Relaxed structures: I-42m Cu2HgGeS4(110) on Pnma Ca2Si(011)

2 cells of Cu2HgGeS4(110) on 1 of Ca2Si(011), with [1-10] along [100]; the film is strained by −2.3% and −2.3% in the plane and +1.9% along its normal. The learned potential PET-MAD placed the film on the substrate, for up to three pairs of terminations. DFT then relaxed up to 6 Å on each side of the interface, with the rest of the substrate held and the rest of the film rigid, and the same atoms of each slab alone.

The interface (48 Ca, 24 Cu, 12 Ge, 12 Hg, 48 S and 24 Si atoms), relaxed in r2SCAN+rVV10:
168
Lattice="7.5898 0 0 0 10.2027 0 0 0 61.44" pbc="T T F"
Ca 3.218 3.831 6.502
Ca 0.566 8.937 6.51
Ca 6.279 1.594 7.199
Ca 5.104 6.696 7.2
Si 2.087 6.526 7.448
Si 1.706 1.427 7.45
Ca 0.838 4.049 8.622
Si 5.488 4.102 8.578
Ca 2.957 9.148 8.618
Si 5.892 9.206 8.579
Ca 3.777 2.068 9.844
Ca 0.018 7.175 9.848
Ca 0.188 0.818 10.322
Ca 3.606 5.918 10.321
Ca 6.418 3.941 11.452
Ca 4.967 9.042 11.452
Si 1.874 3.711 11.575
Si 1.921 8.812 11.575
Si 5.669 1.395 12.813
Si 5.716 6.496 12.813
Ca 2.623 1.166 12.935
Ca 1.172 6.267 12.935
Ca 3.94 4.253 14.011
Ca 7.444 9.355 14.011
Ca 0.145 3.12 14.617
Ca 3.65 8.221 14.617
Ca 4.967 1.106 15.693
Ca 6.418 6.207 15.693
Si 1.921 0.877 15.816
Si 1.874 5.978 15.816
Si 5.669 3.662 17.054
Si 5.716 8.763 17.054
Ca 2.623 3.432 17.177
Ca 1.172 8.534 17.177
Ca 7.444 1.419 18.253
Ca 3.94 6.52 18.253
Ca 3.65 0.285 18.858
Ca 0.145 5.386 18.858
Ca 4.967 3.373 19.935
Ca 6.418 8.474 19.935
Si 1.921 3.143 20.057
Si 1.874 8.245 20.057
Si 5.716 0.827 21.295
Si 5.669 5.928 21.295
Ca 1.172 0.598 21.418
Ca 2.623 5.699 21.418
Ca 7.444 3.685 22.494
Ca 3.94 8.787 22.494
Ca 3.65 2.552 23.1
Ca 0.145 7.653 23.1
Ca 6.418 0.538 24.176
Ca 4.967 5.639 24.176
Si 1.874 0.309 24.299
Si 1.921 5.41 24.299
Si 5.716 3.094 25.536
Si 5.669 8.195 25.536
Ca 1.154 2.862 25.578
Ca 2.627 7.956 25.6
Ca 3.86 0.89 26.765
Ca 7.444 5.91 26.844
Ca 3.494 4.788 27.335
Ca 0.251 9.884 27.355
Ca 6.521 2.706 28.305
Si 1.907 2.522 28.372
Si 1.859 7.604 28.443
Ca 4.855 7.901 28.368
Si 5.775 5.225 29.435
Si 5.611 0.259 29.796
Ca 2.694 9.827 30.198
Cu 2.748 6.754 30.364
Ca 4.007 2.806 30.625
Ca 0.809 4.146 30.712
Ca 7.285 7.758 30.724
S 4.85 6.362 31.166
Cu 6.649 1.759 31.305
S 1.326 1.436 31.536
Hg 5.032 0.174 32.497
Hg 1.554 6.23 32.641
S 6.707 3.587 32.904
S 3.165 3.783 33.085
Ge 4.991 5.003 33.134
S 2.979 8.94 33.105
Ge 1.244 0.124 33.347
S 7.123 8.908 33.254
S 5.053 6.459 34.819
S 1.227 1.521 35.036
Cu 3.211 2.602 35.047
Cu 6.841 2.634 35.011
Cu 3.145 7.685 35.046
S 5.028 1.265 35.142
Cu 6.939 7.652 35.119
S 1.245 6.446 35.261
Ge 5.041 0.017 37.038
Hg 1.247 0.052 37.038
S 2.964 3.707 37.038
S 7.119 3.703 37.038
Ge 1.246 5.118 37.038
Hg 5.042 5.154 37.038
S 3.325 8.804 37.038
S 6.759 8.808 37.038
S 5.04 1.381 38.812
S 1.245 6.482 38.812
Cu 3.142 2.596 39.018
Cu 6.934 2.595 39.018
Cu 3.139 7.697 39.018
Cu 6.937 7.697 39.018
S 1.245 1.382 39.223
S 5.04 6.483 39.223
Ge 1.246 0.017 40.995
Hg 5.042 0.052 40.995
S 3.325 3.703 40.996
S 6.759 3.707 40.996
Ge 5.041 5.118 40.995
Hg 1.247 5.154 40.995
S 2.964 8.808 40.996
S 7.119 8.804 40.996
S 1.245 1.381 42.77
S 5.04 6.482 42.77
Cu 3.139 2.595 42.976
Cu 6.937 2.596 42.976
Cu 3.142 7.697 42.976
Cu 6.934 7.697 42.976
S 5.04 1.382 43.181
S 1.245 6.483 43.181
Ge 5.041 0.017 44.953
Hg 1.247 0.052 44.953
S 2.964 3.707 44.954
S 7.119 3.703 44.954
Ge 1.246 5.118 44.953
Hg 5.042 5.154 44.953
S 3.325 8.804 44.954
S 6.759 8.808 44.954
S 5.04 1.381 46.727
S 1.245 6.482 46.727
Cu 3.142 2.596 46.934
Cu 6.934 2.595 46.934
Cu 3.139 7.697 46.934
Cu 6.937 7.697 46.934
S 1.245 1.382 47.139
S 5.04 6.483 47.139
Ge 1.246 0.017 48.911
Hg 5.042 0.052 48.911
S 3.325 3.703 48.912
S 6.759 3.707 48.912
Ge 5.041 5.118 48.911
Hg 1.247 5.154 48.911
S 2.964 8.808 48.912
S 7.119 8.804 48.912
S 1.216 1.426 50.648
S 5.011 6.527 50.648
Cu 3.182 2.519 50.83
Cu 6.977 7.62 50.83
Cu 6.905 2.677 50.964
Cu 3.11 7.778 50.964
S 5.066 1.312 51.146
S 1.271 6.413 51.146
Hg 5.307 4.823 52.435
Hg 1.512 9.924 52.435
S 3.029 3.765 52.74
S 6.823 8.867 52.74
Ge 5.041 0.034 53.046
S 7.259 3.545 53.039
Ge 1.246 5.135 53.046
S 3.464 8.646 53.039
Cu 3.816 2.438 54.179
Cu 0.021 7.539 54.179
S 5.161 1.028 54.961
S 1.367 6.129 54.961

The strained slab of I-42m Cu2HgGeS4(110) alone (24 Cu, 12 Ge, 12 Hg and 48 S atoms), relaxed in r2SCAN+rVV10:
96
Lattice="7.5898 0 0 0 10.2027 0 0 0 38.4" pbc="T T F"
S 1.355 1.035 7.212
S 5.147 6.136 7.212
Cu 7.587 2.447 7.984
Cu 3.786 7.545 7.985
Ge 1.217 0.051 9.127
S 3.444 3.551 9.142
Ge 5.014 5.151 9.126
S 7.236 8.654 9.142
S 6.786 3.765 9.42
S 2.986 8.863 9.421
Hg 1.477 4.808 9.722
Hg 5.265 9.906 9.723
S 1.256 1.304 11.034
S 5.05 6.405 11.033
Cu 3.102 2.656 11.21
Cu 6.896 7.757 11.21
Cu 6.964 2.531 11.324
Cu 3.169 7.631 11.325
S 5.004 1.415 11.516
S 1.208 6.516 11.516
Hg 1.228 0.042 13.262
Ge 5.021 0.007 13.262
S 2.945 3.697 13.262
S 7.1 3.693 13.262
Ge 1.227 5.108 13.262
Hg 5.023 5.144 13.262
S 3.305 8.794 13.262
S 6.74 8.798 13.262
S 5.021 1.371 15.036
S 1.226 6.472 15.036
Cu 3.123 2.586 15.242
Cu 6.915 2.585 15.242
Cu 3.12 7.687 15.242
Cu 6.918 7.687 15.242
S 1.226 1.372 15.447
S 5.021 6.473 15.447
Ge 1.227 0.007 17.22
Hg 5.023 0.042 17.22
S 3.305 3.693 17.22
S 6.74 3.697 17.22
Hg 1.228 5.144 17.22
Ge 5.021 5.108 17.22
S 2.945 8.798 17.22
S 7.1 8.794 17.22
S 1.226 1.371 18.994
S 5.021 6.472 18.994
Cu 3.12 2.585 19.2
Cu 6.918 2.586 19.2
Cu 3.123 7.687 19.2
Cu 6.915 7.687 19.2
S 5.021 1.372 19.405
S 1.226 6.473 19.405
Hg 1.228 0.042 21.177
Ge 5.021 0.007 21.177
S 2.945 3.697 21.178
S 7.1 3.693 21.178
Ge 1.227 5.108 21.177
Hg 5.023 5.144 21.177
S 3.305 8.794 21.178
S 6.74 8.798 21.178
S 5.021 1.371 22.951
S 1.226 6.472 22.951
Cu 3.123 2.586 23.158
Cu 6.915 2.585 23.158
Cu 3.12 7.687 23.158
Cu 6.918 7.687 23.158
S 1.226 1.372 23.363
S 5.021 6.473 23.363
Ge 1.227 0.007 25.135
Hg 5.023 0.042 25.135
S 3.305 3.693 25.136
S 6.74 3.697 25.136
Hg 1.228 5.144 25.135
Ge 5.021 5.108 25.135
S 2.945 8.798 25.136
S 7.1 8.794 25.136
S 1.197 1.416 26.872
S 4.992 6.517 26.872
Cu 3.163 2.509 27.054
Cu 6.958 7.61 27.054
Cu 6.886 2.666 27.188
Cu 3.091 7.768 27.188
S 5.047 1.302 27.37
S 1.252 6.403 27.37
Hg 5.288 4.812 28.659
Hg 1.493 9.914 28.659
S 3.009 3.755 28.964
S 6.804 8.857 28.964
Ge 5.022 0.024 29.27
S 7.24 3.534 29.264
Ge 1.227 5.125 29.27
S 3.445 8.636 29.264
Cu 3.796 2.428 30.403
Cu 0.002 7.529 30.403
S 5.142 1.018 31.185
S 1.347 6.119 31.185
